Relaxed point defects in Cd2GeSiP4 (I-4)

Each is one defect in a periodic cell, named by the atoms that it adds and removes. Nearby atoms may have rearranged, and its site needn't be the most stable one. Unless it was free, the lattice is the bulk crystal's, which may come from another functional.

One P vacancy (Cd12Ge6P23Si6, charge +3), relaxed in r2SCAN+rVV10:
47
Lattice="2.8556 -8.5668 -5.3028 2.8556 8.5668 -5.3028 8.5668 -2.8556 5.3028" pbc="T T T"
Cd 5.673 -2.97 -8.023
P 7.252 -1.328 -6.721
P 4.251 1.165 -6.691
P 4.234 -4.495 -6.618
Ge 5.515 -0.416 -5.633
Ge 5.656 -5.718 -5.26
Cd 8.566 -2.924 -5.221
P 12.65 -4.289 -3.961
P 10.274 -1.529 -4.002
P 4.558 4.194 -4.034
P 4.458 -7.194 -3.943
P 6.908 -4.298 -3.912
P 4.511 -1.428 -3.895
Si 5.694 -8.557 -2.695
Cd 2.861 -5.71 -2.653
Si 5.724 -2.886 -2.663
Si 11.425 -2.925 -2.678
Cd 2.808 0.075 -2.675
Cd 8.549 -5.751 -2.589
Cd 8.825 -0.183 -2.481
Si 5.496 3.21 -2.334
P 4.305 -4.057 -1.351
P 10.006 -4.049 -1.355
P 1.424 -1.638 -1.373
P 7.074 -1.614 -1.385
P 10.019 1.698 -1.389
P 7.213 4.086 -1.382
P 10.063 -9.75 -1.337
P 7.057 -7.435 -1.305
P 4.306 1.68 -1.333
Cd 5.969 -5.524 -0.179
Ge 8.602 -8.572 0.004
Cd 11.362 -5.702 0.016
Ge 2.887 -2.798 -0.004
Ge 8.565 -2.806 -0.008
Cd 5.725 0.028 0.006
Cd 11.388 -0.021 -0.032
Cd 11.417 5.681 -0.021
Ge 8.557 2.809 0.05
P 4.071 -1.352 1.349
P 9.754 -1.341 1.349
P 9.758 -7.114 1.396
P 7.387 -4.242 1.408
P 7.331 1.391 1.392
Si 8.589 -5.683 2.643
Cd 5.738 -2.741 2.633
Si 8.565 0.025 2.67

One P vacancy (Cd12Ge6P23Si6, charge -3), relaxed in r2SCAN+rVV10:
47
Lattice="2.8556 -8.5668 -5.3028 2.8556 8.5668 -5.3028 8.5668 -2.8556 5.3028" pbc="T T T"
Cd 5.838 -3.021 -8.007
Si 8.578 -0.091 -7.973
Cd 5.636 2.829 -7.871
P 7.162 -1.264 -6.721
P 4.216 -4.509 -6.642
P 4.239 1.115 -6.6
Ge 11.385 -0.052 -5.287
Ge 5.739 5.588 -5.287
Cd 2.885 8.515 -5.292
Ge 5.648 -5.733 -5.248
Cd 8.572 -2.738 -5.202
Ge 5.918 0.116 -5.156
Cd 8.537 2.588 -5.159
P 4.526 -1.509 -3.963
P 4.472 -7.212 -3.876
P 12.681 -4.272 -3.871
P 6.88 -4.241 -3.933
P 4.691 4.015 -3.934
P 10.139 -1.321 -3.782
Cd 7.939 0.869 -3.101
Cd 8.568 -5.698 -2.687
Si 11.415 -2.807 -2.687
Cd 8.567 5.627 -2.66
Si 5.683 -2.873 -2.623
Cd 2.931 -0.024 -2.635
Si 5.943 2.653 -2.496
P 7.156 -1.521 -1.56
P 10.035 -9.814 -1.354
P 7.146 -7.422 -1.447
P 10.028 -4.025 -1.388
P 1.412 -1.733 -1.363
P 9.951 1.643 -1.447
P 4.395 -4.174 -1.284
P 4.293 1.698 -1.284
P 7.095 4.124 -1.195
Ge 8.573 -2.744 -0.088
Cd 11.428 0.035 -0.072
Cd 11.4 -5.68 0.007
Cd 5.734 -0.021 -0.043
Ge 8.64 2.889 0.029
P 7.37 -4.293 1.218
P 9.755 -7.106 1.341
P 4.084 -1.443 1.314
P 7.397 1.384 1.349
P 9.812 -1.377 1.37
Si 8.527 -5.696 2.598
Si 8.568 -0.02 2.655

One P vacancy (Cd12Ge6P23Si6, charge +1), relaxed in r2SCAN+rVV10:
47
Lattice="2.8556 -8.5668 -5.3028 2.8556 8.5668 -5.3028 8.5668 -2.8556 5.3028" pbc="T T T"
Si 8.537 -0.06 -7.954
Cd 5.655 2.816 -7.96
Cd 5.676 -2.871 -7.934
P 7.138 -1.218 -6.675
P 4.244 -4.533 -6.645
P 4.32 1.145 -6.598
Ge 5.684 -5.729 -5.275
Cd 2.895 -2.82 -5.284
Cd 8.513 -2.805 -5.277
Cd 2.867 8.547 -5.304
Ge 5.986 0.186 -5.101
P 12.63 -4.266 -3.953
P 10.276 -1.521 -3.959
P 4.603 -1.435 -3.998
P 4.49 4.204 -4.015
P 4.498 -7.201 -3.926
P 6.915 -4.28 -3.931
Si 5.68 -2.867 -2.681
Cd 2.879 -0.057 -2.737
Cd 8.557 -5.736 -2.625
Si 11.47 -2.884 -2.59
Cd 8.652 -0.103 -2.636
Si 5.536 3.075 -2.463
P 10.044 -9.779 -1.351
P 4.283 -4.088 -1.371
P 10.015 -4.068 -1.351
P 1.39 -1.664 -1.383
P 7.066 -1.641 -1.391
P 4.295 1.63 -1.376
P 9.972 1.673 -1.43
P 7.091 -7.442 -1.348
P 7.112 4.08 -1.349
Cd 5.851 -5.647 -0.15
Cd 11.382 -0.051 -0.105
Ge 8.593 -8.583 0.01
Ge 2.855 -2.845 -0.014
Ge 8.564 -2.828 -0.018
Cd 5.706 0.002 0.002
Ge 8.547 2.832 0.03
P 9.775 -7.088 1.342
P 4.057 -1.395 1.339
P 7.342 -4.287 1.365
P 9.775 -1.388 1.354
P 7.347 1.37 1.372
Si 8.563 -5.709 2.616
Cd 5.701 -2.812 2.648
Si 8.571 -0.017 2.653

One P vacancy (Cd12Ge6P23Si6, charge -1), loosely relaxed in r2SCAN+rVV10:
47
Lattice="2.8556 -8.5668 -5.3028 2.8556 8.5668 -5.3028 8.5668 -2.8556 5.3028" pbc="T T T"
Cd 5.722 -2.953 -8.038
Si 8.578 -0.061 -7.969
Cd 5.698 2.817 -7.942
P 7.157 -1.295 -6.791
P 4.26 -4.538 -6.671
P 4.275 1.137 -6.619
Ge 5.788 -5.745 -5.368
Cd 2.866 -8.565 -5.293
Cd 2.888 -2.843 -5.296
Ge 11.391 0.007 -5.276
Ge 5.99 0.081 -5.25
Ge 5.71 5.686 -5.318
Cd 8.514 -2.758 -5.24
Cd 8.171 2.548 -4.915
P 4.562 -7.189 -3.971
P 4.594 -1.483 -3.991
P 4.605 4.148 -3.977
P 6.93 -4.279 -3.946
P 12.626 -4.218 -3.91
P 10.173 -1.388 -3.87
Cd 8.334 0.273 -2.815
Si 5.687 -2.917 -2.656
Cd 2.949 -0.008 -2.704
Si 6.026 2.885 -2.692
Cd 8.495 -5.755 -2.571
Si 11.404 -2.822 -2.623
P 7.097 -1.621 -1.462
P 4.462 1.693 -1.485
P 10.013 -4.066 -1.357
P 1.413 -1.641 -1.387
P 9.99 1.693 -1.382
P 10.017 -9.749 -1.346
P 4.352 -4.152 -1.267
P 6.974 -7.363 -1.237
P 7.109 4.199 -1.233
Ge 8.533 -2.839 -0.038
Cd 5.718 0.01 -0.039
Cd 11.414 -0.03 -0.049
Ge 8.559 2.919 0.027
P 7.289 -4.374 1.279
P 4.102 -1.403 1.326
P 9.779 -7.091 1.364
P 9.75 -1.405 1.371
P 7.344 1.409 1.372
Si 8.556 -5.678 2.617
Si 8.554 0.001 2.645
Cd 5.745 -2.863 2.655

One P vacancy (Cd12Ge6P23Si6, charge +2, atomic moments summing to 0.5 μB), relaxed in r2SCAN+rVV10:
47
Lattice="2.8556 -8.5668 -5.3028 2.8556 8.5668 -5.3028 8.5668 -2.8556 5.3028" pbc="T T T"
Cd 5.654 -2.935 -7.994
Si 8.545 -0.037 -7.974
Cd 5.678 2.835 -7.961
P 7.172 -1.293 -6.739
P 4.268 1.164 -6.659
P 4.241 -4.52 -6.628
Ge 5.674 -5.721 -5.258
Cd 8.526 -2.841 -5.262
Ge 5.787 -0.054 -5.343
P 12.642 -4.276 -3.963
P 10.277 -1.531 -3.988
P 4.542 -1.442 -3.952
P 4.525 4.19 -4.03
P 4.484 -7.197 -3.928
P 6.918 -4.279 -3.92
Si 5.698 -2.87 -2.674
Cd 2.849 -0.001 -2.702
Cd 8.548 -5.745 -2.607
Si 11.443 -2.915 -2.639
Cd 8.767 -0.172 -2.526
Si 5.501 3.164 -2.378
P 4.291 -4.072 -1.368
P 10.011 -4.064 -1.353
P 1.403 -1.654 -1.373
P 7.07 -1.636 -1.377
P 4.299 1.656 -1.351
P 9.997 1.689 -1.408
P 7.162 4.091 -1.354
P 10.051 -9.767 -1.343
P 7.073 -7.445 -1.325
Cd 5.919 -5.576 -0.179
Cd 11.379 -0.041 -0.07
Ge 8.599 -8.575 0.009
Cd 11.418 -5.693 0.005
Ge 2.871 -2.824 -0.009
Ge 8.571 -2.821 -0.006
Cd 0.01 -0.017 -0.007
Cd 5.718 0.018 0.005
Ge 8.552 2.82 0.04
P 4.068 -1.374 1.339
P 9.769 -7.096 1.362
P 7.364 -4.266 1.387
P 9.767 -1.367 1.36
P 7.341 1.381 1.386
Si 8.578 -5.696 2.627
Cd 5.72 -2.777 2.638
Si 8.567 0.001 2.666

One P vacancy (Cd12Ge6P23Si6, charge -2, atomic moments summing to 0.5 μB), loosely relaxed in r2SCAN+rVV10:
47
Lattice="2.8556 -8.5668 -5.3028 2.8556 8.5668 -5.3028 8.5668 -2.8556 5.3028" pbc="T T T"
Cd 5.803 -3.022 -8.017
Si 8.582 -0.095 -7.972
Cd 5.652 2.819 -7.894
P 7.182 -1.311 -6.75
P 4.227 -4.525 -6.646
P 4.265 1.115 -6.595
Ge 5.678 -5.735 -5.263
Cd 2.859 -2.822 -5.3
Ge 11.41 -0.059 -5.266
Ge 5.729 5.608 -5.291
Cd 2.888 8.522 -5.291
Cd 8.576 -2.726 -5.165
Ge 5.967 0.065 -5.218
Cd 8.545 2.657 -5.19
P 4.557 -1.484 -3.98
P 4.654 4.032 -3.959
P 4.497 -7.213 -3.891
P 6.897 -4.252 -3.93
P 12.676 -4.271 -3.886
P 10.166 -1.322 -3.764
Cd 7.818 0.833 -3.026
Cd 8.556 -5.722 -2.657
Si 11.427 -2.823 -2.665
Cd 2.931 -0.023 -2.657
Si 5.694 -2.869 -2.64
Cd 8.568 5.654 -2.638
Si 5.92 2.74 -2.497
P 7.152 -1.528 -1.555
P 9.921 1.639 -1.478
P 7.124 -7.438 -1.384
P 10.025 -4.041 -1.38
P 1.417 -1.716 -1.364
P 10.04 -9.805 -1.348
P 4.375 -4.149 -1.304
P 4.321 1.683 -1.308
P 7.089 4.16 -1.186
Ge 8.564 -2.76 -0.089
Cd 11.396 0.009 -0.094
Cd 5.732 -0.034 -0.031
Ge 8.614 2.894 0.019
P 9.778 -7.099 1.34
P 7.371 -4.293 1.272
P 4.089 -1.446 1.321
P 7.382 1.384 1.349
P 9.796 -1.39 1.369
Si 8.546 -5.709 2.609
Si 8.562 -0.02 2.651

One Cd vacancy (Cd11Ge6P24Si6, charge -2), relaxed in r2SCAN+rVV10:
47
Lattice="2.8556 -8.5668 -5.3028 2.8556 8.5668 -5.3028 8.5668 -2.8556 5.3028" pbc="T T T"
Cd 5.719 -2.862 -7.96
P 4.407 1.276 -6.873
P 7.199 -1.207 -6.671
P 4.26 -4.515 -6.637
Ge 5.677 0.024 -5.38
Cd 2.958 2.792 -5.428
Cd 8.58 -2.856 -5.304
Cd 2.921 -8.467 -5.168
Ge 5.687 -5.756 -5.239
Cd 2.805 -2.96 -5.167
P 4.521 -1.458 -3.969
P 6.91 1.464 -3.977
P 4.512 4.247 -3.979
P 6.925 -4.234 -3.948
P 12.619 -4.241 -3.939
P 10.234 -1.488 -3.941
P 4.442 -7.017 -3.729
Si 5.698 -8.545 -2.698
Cd 2.846 -0.018 -2.657
Cd 8.574 0.012 -2.681
Si 5.704 2.847 -2.683
Cd 8.554 -5.703 -2.617
Si 5.678 -2.879 -2.643
Si 11.454 -2.847 -2.603
P 4.154 -4.132 -1.591
P 7.11 -1.666 -1.378
P 4.312 1.658 -1.361
P 10.036 1.663 -1.361
P 7.103 4.044 -1.375
P 10.049 -9.753 -1.332
P 7.098 -7.386 -1.335
P 10.065 -4.08 -1.31
P 1.338 -1.621 -1.327
Cd 5.609 -5.643 -0.135
Ge 2.885 -2.881 -0.09
Ge 8.569 -2.86 -0.002
Cd 5.72 -0.006 -0.009
Ge 8.568 2.853 0.001
Ge 8.605 -8.514 0.072
P 7.327 -4.329 1.318
P 4.052 -1.4 1.331
P 9.795 -1.368 1.325
P 7.362 1.392 1.373
P 9.845 -7.238 1.591
Si 8.57 -5.717 2.61
Cd 5.725 -2.829 2.654
Si 8.588 -0.002 2.656

One Cd vacancy (Cd11Ge6P24Si6, charge -1, atomic moments summing to 0.5 μB), relaxed in r2SCAN+rVV10:
47
Lattice="2.8556 -8.5668 -5.3028 2.8556 8.5668 -5.3028 8.5668 -2.8556 5.3028" pbc="T T T"
Cd 5.716 -2.862 -7.964
P 4.366 1.285 -6.873
P 7.196 -1.206 -6.682
P 4.268 -4.524 -6.649
Ge 5.694 0.041 -5.401
Cd 2.94 2.793 -5.4
Cd 8.572 -2.858 -5.322
Cd 2.917 -8.463 -5.15
Ge 5.689 -5.755 -5.246
Cd 2.848 -2.938 -5.222
Ge 11.47 0.014 -5.224
P 6.927 -4.236 -3.956
P 4.516 -1.438 -3.989
P 6.903 1.464 -3.973
P 4.505 4.246 -3.977
P 12.619 -4.246 -3.943
P 10.218 -1.495 -3.941
P 4.459 -7.013 -3.712
Si 5.713 -8.553 -2.685
Si 5.681 -2.869 -2.671
Cd 2.852 -0.009 -2.662
Cd 8.563 0.002 -2.682
Si 5.693 2.848 -2.679
Cd 8.548 -5.708 -2.627
Si 11.443 -2.861 -2.62
Si 11.419 2.861 -2.625
P 4.161 -4.118 -1.575
P 7.094 -1.675 -1.373
P 4.312 1.653 -1.357
P 7.101 4.042 -1.38
P 10.065 -9.769 -1.336
P 7.108 -7.382 -1.322
P 10.056 -4.085 -1.319
P 1.355 -1.6 -1.31
P 10.021 1.645 -1.347
Cd 5.613 -5.665 -0.111
Ge 2.875 -2.871 -0.066
Ge 8.572 -2.863 -0.006
Cd 5.722 -0.001 -0.007
Ge 8.561 2.854 0.003
P 7.353 -4.355 1.313
P 4.066 -1.399 1.339
P 9.788 -1.379 1.328
P 7.359 1.392 1.374
P 9.849 -7.169 1.549
Si 8.588 -0.001 2.648
Cd 5.729 -2.849 2.66

One Si vacancy (Cd12Ge6P24Si5, charge -4), relaxed in r2SCAN+rVV10:
47
Lattice="2.8556 -8.5668 -5.3028 2.8556 8.5668 -5.3028 8.5668 -2.8556 5.3028" pbc="T T T"
Cd 5.824 -2.997 -8.075
Si 8.556 -0.054 -7.945
Cd 5.665 2.875 -7.844
P 4.242 -4.528 -6.654
P 7.215 -1.318 -6.683
P 4.268 1.149 -6.563
Cd 8.693 -3.025 -5.406
Ge 5.693 -5.856 -5.331
Cd 2.877 -2.85 -5.302
Cd 14.263 -2.866 -5.28
Ge 5.883 -0.025 -5.258
Ge 11.406 -0.007 -5.316
Ge 5.576 5.745 -5.295
Cd 8.397 2.763 -5.173
Cd 3.001 2.974 -5.2
P 6.861 -4.265 -3.99
P 4.536 -1.463 -3.952
P 12.673 -4.278 -3.856
P 10.24 -1.499 -3.937
P 4.751 4.197 -3.872
P 4.441 -7.188 -3.843
P 6.728 1.481 -3.79
Cd 8.526 0.058 -2.768
Cd 8.545 -5.718 -2.71
Si 5.702 -2.883 -2.657
Si 11.387 2.881 -2.654
Si 11.474 -2.853 -2.621
Cd 2.968 0.136 -2.593
Cd 8.455 5.645 -2.562
P 1.387 -1.557 -1.467
P 4.369 1.879 -1.467
P 7.062 3.846 -1.5
P 10.015 -9.777 -1.383
P 10.019 -4.056 -1.372
P 7.085 -1.629 -1.373
P 7.068 -7.348 -1.346
P 4.298 -4.009 -1.313
P 10.051 1.641 -1.349
Cd 5.613 0.144 -0.119
Ge 8.574 2.974 -0.06
Ge 8.539 -2.836 -0.015
P 7.329 -4.321 1.331
P 4.062 -1.361 1.312
P 9.767 -1.357 1.326
P 7.397 1.411 1.31
P 9.751 -7.092 1.362
Si 8.556 0.016 2.629

One Si vacancy (Cd12Ge6P24Si5, charge -3, atomic moments summing to 0.5 μB), relaxed in r2SCAN+rVV10:
47
Lattice="2.8556 -8.5668 -5.3028 2.8556 8.5668 -5.3028 8.5668 -2.8556 5.3028" pbc="T T T"
Cd 5.702 -0.022 -10.574
Cd 5.852 -3.022 -7.976
Si 8.553 -0.058 -7.947
Cd 5.67 2.882 -7.88
P 4.244 -4.543 -6.641
P 7.217 -1.281 -6.632
P 4.232 1.178 -6.618
Cd 8.698 -3.026 -5.391
Ge 5.696 -5.857 -5.315
Cd 2.884 -2.831 -5.316
Ge 5.804 0.038 -5.286
Ge 11.415 -0.012 -5.318
Ge 5.648 5.675 -5.3
Cd 8.473 2.789 -5.23
Cd 2.924 2.929 -5.245
P 6.869 -4.262 -3.994
P 4.521 -1.429 -3.953
P 10.213 -1.473 -3.937
P 6.698 1.628 -3.859
P 4.738 4.079 -3.917
P 4.445 -7.197 -3.847
P 12.692 -4.294 -3.844
Cd 8.551 -5.718 -2.716
Si 5.716 -2.855 -2.69
Cd 8.489 0.112 -2.719
Si 11.449 -2.86 -2.647
Cd 2.942 0.11 -2.544
Cd 8.483 5.642 -2.543
P 7.079 3.855 -1.486
P 10.03 -9.785 -1.37
P 7.086 -7.364 -1.363
P 10.012 -4.054 -1.382
P 4.338 -4.023 -1.358
P 1.397 -1.616 -1.406
P 7.073 -1.606 -1.379
P 10.035 1.665 -1.354
P 4.355 1.86 -1.448
Cd 5.592 0.129 -0.091
Ge 8.546 -2.823 -0.027
Ge 8.571 2.977 -0.036
P 9.76 -7.086 1.344
P 7.347 -4.304 1.335
P 4.06 -1.399 1.338
P 7.396 1.4 1.307
P 9.767 -1.379 1.351
Si 8.551 -5.691 2.641
Si 8.554 0.013 2.634

One Ge vacancy (Cd12Ge5P24Si6, charge -4), loosely relaxed in r2SCAN+rVV10:
47
Lattice="2.8556 -8.5668 -5.3028 2.8556 8.5668 -5.3028 8.5668 -2.8556 5.3028" pbc="T T T"
Cd 5.738 -0.015 -10.556
Si 8.577 -0.119 -7.95
Cd 5.817 -2.692 -7.853
Cd 5.61 2.691 -7.817
P 4.26 -4.478 -6.676
P 7.094 -0.923 -6.581
P 4.296 0.982 -6.502
Cd 8.414 -2.719 -5.419
Cd 2.932 2.785 -5.393
Ge 5.713 -5.723 -5.319
Ge 11.395 0.012 -5.297
Ge 5.73 5.66 -5.315
Cd 2.955 -2.781 -5.166
Cd 8.467 2.7 -5.156
P 4.754 -1.407 -4.071
P 6.642 1.36 -4.058
P 6.9 -4.249 -3.953
P 10.139 -1.438 -3.977
P 4.554 -7.188 -3.92
P 12.584 -4.191 -3.883
P 4.488 4.274 -3.912
Cd 3.022 -0.098 -2.78
Cd 8.424 0.119 -2.769
Si 5.586 -2.887 -2.698
Si 5.809 2.856 -2.708
Cd 8.566 -5.686 -2.649
Si 11.405 -2.705 -2.596
Si 11.431 2.841 -2.647
Cd 8.57 5.696 -2.648
P 7.108 -7.368 -1.389
P 10.049 -4.057 -1.352
P 1.425 -1.65 -1.377
P 7.1 -1.722 -1.422
P 4.334 1.696 -1.41
P 10.016 1.66 -1.352
P 10.047 -9.763 -1.347
P 4.322 -4.162 -1.326
P 7.068 4.114 -1.296
Cd 5.757 0.012 -0.11
Ge 8.559 -2.864 -0.015
Ge 8.581 2.915 0.013
P 7.359 -4.36 1.346
P 4.131 -1.396 1.277
P 7.376 1.392 1.343
P 9.795 -7.119 1.378
P 9.782 -1.409 1.376
Si 8.593 0.002 2.648

One Ge vacancy (Cd12Ge5P24Si6, charge -3, atomic moments summing to 0.5 μB), loosely relaxed in r2SCAN+rVV10:
47
Lattice="2.8556 -8.5668 -5.3028 2.8556 8.5668 -5.3028 8.5668 -2.8556 5.3028" pbc="T T T"
Cd 5.735 -0.009 -10.578
Si 8.57 -0.075 -7.978
Cd 5.773 -2.75 -7.914
Cd 5.667 2.757 -7.887
P 4.252 -4.472 -6.672
P 7.059 -0.97 -6.669
P 4.329 1.035 -6.612
Cd 8.398 -2.695 -5.352
Ge 5.722 -5.705 -5.332
Ge 11.401 0.005 -5.309
Cd 2.946 2.769 -5.317
Ge 5.726 5.668 -5.32
Cd 2.951 -2.799 -5.15
Cd 8.473 2.713 -5.142
P 4.717 -1.405 -4.05
P 4.551 -7.172 -3.955
P 6.665 1.387 -4.026
P 6.886 -4.237 -3.938
P 12.589 -4.223 -3.932
P 10.157 -1.418 -3.945
P 4.517 4.259 -3.912
Cd 8.561 -5.69 -2.653
Si 5.585 -2.865 -2.68
Cd 3.011 -0.093 -2.745
Cd 8.418 0.117 -2.736
Si 5.819 2.861 -2.672
Cd 8.577 5.693 -2.657
Si 11.414 -2.782 -2.637
Si 11.426 2.834 -2.625
P 10.045 -9.767 -1.358
P 7.096 -7.357 -1.378
P 7.101 -1.714 -1.405
P 1.417 -1.649 -1.367
P 4.34 1.696 -1.393
P 4.336 -4.152 -1.309
P 10.057 -4.079 -1.349
P 10.029 1.62 -1.334
P 7.063 4.15 -1.28
Cd 5.752 0.009 -0.086
Ge 8.564 -2.873 -0.019
Ge 8.564 2.889 -0.011
P 4.112 -1.398 1.293
P 9.77 -7.111 1.37
P 7.375 -4.362 1.354
P 9.781 -1.428 1.382
P 7.381 1.389 1.35
Si 8.598 -0.002 2.649

One interstitial P atom (Cd12Ge6P25Si6, charge +1), loosely relaxed in r2SCAN+rVV10:
49
Lattice="2.8556 -8.5668 -5.3028 2.8556 8.5668 -5.3028 8.5668 -2.8556 5.3028" pbc="T T T"
Cd 5.672 -0.17 -10.453
P 4.563 -3.533 -8.392
Cd 5.685 2.849 -7.964
Cd 6.796 -2.793 -7.819
P 3.845 -4.524 -6.61
P 4.207 1.257 -6.604
P 7.437 -0.932 -6.486
Ge 5.643 -5.638 -5.415
Cd 8.655 -2.876 -5.251
Ge 5.677 0.041 -5.304
Ge 11.399 -0.009 -5.313
P 4.754 4.11 -4.165
P 6.888 -4.215 -4.051
P 4.482 -7.137 -4.015
P 4.487 -1.442 -3.981
P 10.252 -1.485 -3.914
P 6.982 1.389 -3.95
P 12.454 -4.398 -3.78
Si 5.793 -8.434 -2.722
Cd 8.566 -5.631 -2.725
Si 5.719 -2.84 -2.737
Cd 2.768 -0.018 -2.68
Si 5.781 2.789 -2.728
Si 11.354 2.847 -2.661
Cd 8.477 5.687 -2.698
Cd 8.583 -0.065 -2.639
Si 11.375 -2.826 -2.527
P 4.372 -4.066 -1.466
P 4.222 1.72 -1.498
P 7.195 -7.293 -1.409
P 1.354 -1.685 -1.358
P 7.034 -1.631 -1.379
P 9.966 1.663 -1.376
P 7.048 4.035 -1.4
P 9.93 -9.944 -1.266
P 9.921 -4.002 -1.335
Ge 2.959 -2.842 -0.13
Cd 5.586 0.055 -0.124
Cd 5.7 -5.735 -0.043
Ge 8.449 -2.828 0.013
Ge 8.43 2.792 -0.034
Cd 11.25 -5.578 0.121
Cd 11.303 0.086 0.083
P 4.055 -1.357 1.31
P 7.217 1.332 1.331
P 9.711 -7.121 1.392
P 7.297 -4.331 1.353
P 9.668 -1.395 1.371
Si 8.326 -0.142 2.655

One interstitial P atom (Cd12Ge6P25Si6, charge +3), loosely relaxed in r2SCAN+rVV10:
49
Lattice="2.8556 -8.5668 -5.3028 2.8556 8.5668 -5.3028 8.5668 -2.8556 5.3028" pbc="T T T"
Cd 5.705 -2.865 -7.99
Si 8.438 0.003 -8.009
Cd 5.719 2.825 -7.942
P 4.272 -4.49 -6.657
P 7.136 -1.209 -6.688
P 4.251 1.213 -6.659
Ge 5.719 -5.721 -5.341
Cd 2.885 -2.885 -5.272
Cd 8.531 -2.824 -5.332
Ge 5.705 0.008 -5.325
Cd 2.891 2.888 -5.322
Cd 2.85 8.411 -5.239
Ge 11.392 -0.002 -5.056
P 4.454 -7.165 -4.019
P 6.895 -4.246 -3.994
P 4.525 -1.456 -3.965
P 6.939 1.459 -3.977
P 4.535 4.285 -3.967
P 12.554 -4.273 -3.91
P 10.145 -1.507 -3.875
P 8.542 -8.556 -2.698
Si 5.718 -2.858 -2.706
Cd 2.866 -0.011 -2.715
Si 5.716 2.859 -2.721
Cd 8.552 -5.49 -2.614
Si 11.414 -2.849 -2.608
Cd 8.548 0.04 -2.636
Si 11.425 2.847 -2.588
Cd 8.593 5.52 -2.627
P 4.29 1.691 -1.456
P 7.109 -7.436 -1.353
P 4.342 -4.057 -1.412
P 7.155 -1.717 -1.416
P 1.442 -1.637 -1.372
P 9.985 -9.691 -1.339
P 10.083 -4.05 -1.278
P 10.001 1.656 -1.329
P 7.032 4.041 -1.337
Cd 5.716 -0.006 -0.345
Ge 2.887 -2.893 -0.054
Ge 8.599 -2.838 0.018
Ge 8.524 2.884 -0.018
Cd 5.681 -5.602 0.067
P 9.815 -1.37 1.341
P 9.8 -7.076 1.437
P 7.429 -4.337 1.355
P 4.14 -1.305 1.385
P 7.278 1.308 1.426
Si 8.672 -0.007 2.644

One interstitial P atom (Cd12Ge6P25Si6, charge -1), loosely relaxed in r2SCAN+rVV10:
49
Lattice="2.8556 -8.5668 -5.3028 2.8556 8.5668 -5.3028 8.5668 -2.8556 5.3028" pbc="T T T"
Cd 5.713 -2.929 -7.932
Si 8.611 -0.039 -7.911
Cd 5.729 2.82 -7.915
P 4.276 -4.618 -6.657
P 7.166 -1.22 -6.657
P 4.226 1.213 -6.607
Cd 2.977 -2.848 -5.409
Ge 5.747 -5.759 -5.288
Cd 8.611 -2.801 -5.26
Ge 5.726 0.011 -5.294
Ge 11.485 -0.062 -5.237
Cd 8.637 2.853 -5.229
Cd 3.003 8.369 -5.101
P 6.942 -4.265 -3.969
P 4.487 4.239 -3.987
P 4.573 -7.196 -3.871
P 12.609 -4.314 -3.879
P 4.54 -1.472 -3.938
P 6.904 1.513 -3.943
P 10.221 -1.42 -3.842
P 9.804 -7.565 -3.428
Si 5.724 -2.912 -2.677
Si 11.456 -2.85 -2.656
Cd 2.924 0.06 -2.692
Si 5.722 2.921 -2.667
Cd 8.549 0.142 -2.586
Cd 8.485 -5.63 -2.509
P 10.243 1.857 -1.603
P 7.102 4.268 -1.513
P 10.081 -4.034 -1.351
P 7.129 -1.701 -1.448
P 1.54 -1.619 -1.388
P 4.374 1.695 -1.361
P 4.367 -4.109 -1.344
P 7.115 -7.442 -1.249
P 10.107 -10.015 -1.077
Ge 8.723 3.12 -0.337
Cd 5.631 -0.097 -0.136
Cd 11.323 0.107 -0.051
Ge 2.891 -2.895 -0.011
Ge 8.627 -2.79 -0.034
P 8.157 1.049 0.127
P 9.94 -7.108 1.269
P 7.478 -4.266 1.298
P 4.049 -1.403 1.334
P 9.78 -1.363 1.4
Si 8.805 -5.623 2.481
Cd 5.84 -2.732 2.554
Si 8.481 -0.193 2.868

One interstitial P atom (Cd12Ge6P25Si6, charge -3), loosely relaxed in r2SCAN+rVV10:
49
Lattice="2.8556 -8.5668 -5.3028 2.8556 8.5668 -5.3028 8.5668 -2.8556 5.3028" pbc="T T T"
Cd 5.532 -0.64 -10.091
Cd 5.829 -2.664 -8.154
Si 8.557 -0.024 -7.938
P 4.488 -4.513 -6.608
P 4.247 1.24 -6.633
P 7.257 -1.228 -6.541
Cd 8.695 -3.003 -5.355
Cd 3.044 -2.83 -5.377
Ge 5.726 0.005 -5.334
Ge 11.467 -0.033 -5.288
Ge 5.81 -5.737 -5.169
P 11.491 -4.071 -4.311
P 4.498 4.255 -4.057
P 4.48 -7.319 -4.023
P 10.194 -1.453 -3.982
P 6.884 1.496 -3.999
P 6.997 -4.173 -3.861
P 4.552 -1.402 -3.878
P 10.171 -7.175 -3.201
Cd 8.44 -0.13 -2.859
Si 5.688 2.921 -2.765
Cd 2.908 -5.77 -2.718
Si 5.761 -2.808 -2.611
Si 11.347 -2.77 -2.567
Cd 2.897 0.117 -2.58
Cd 8.476 -5.507 -2.324
P 10.21 1.537 -1.851
P 7.178 4.036 -1.567
P 4.348 -4.057 -1.391
P 1.42 -1.59 -1.383
P 7.09 -7.412 -1.307
P 7.095 -1.607 -1.252
P 4.425 1.725 -1.311
P 10.066 -3.914 -1.153
P 10.162 -10.003 -1.011
Ge 8.141 2.005 -0.832
Cd 11.313 0.114 -0.091
Cd 5.746 -5.677 0.043
Ge 2.898 -2.81 -0.035
Ge 8.599 -2.728 0.138
Cd 5.958 0.258 0.166
P 9.929 -7.08 1.21
P 4.126 -1.316 1.338
P 9.06 2.393 1.265
P 7.426 -4.275 1.37
P 9.778 -1.24 1.485
Si 8.764 -5.683 2.496
Cd 5.793 -2.743 2.674
Si 8.613 -0.113 3.061
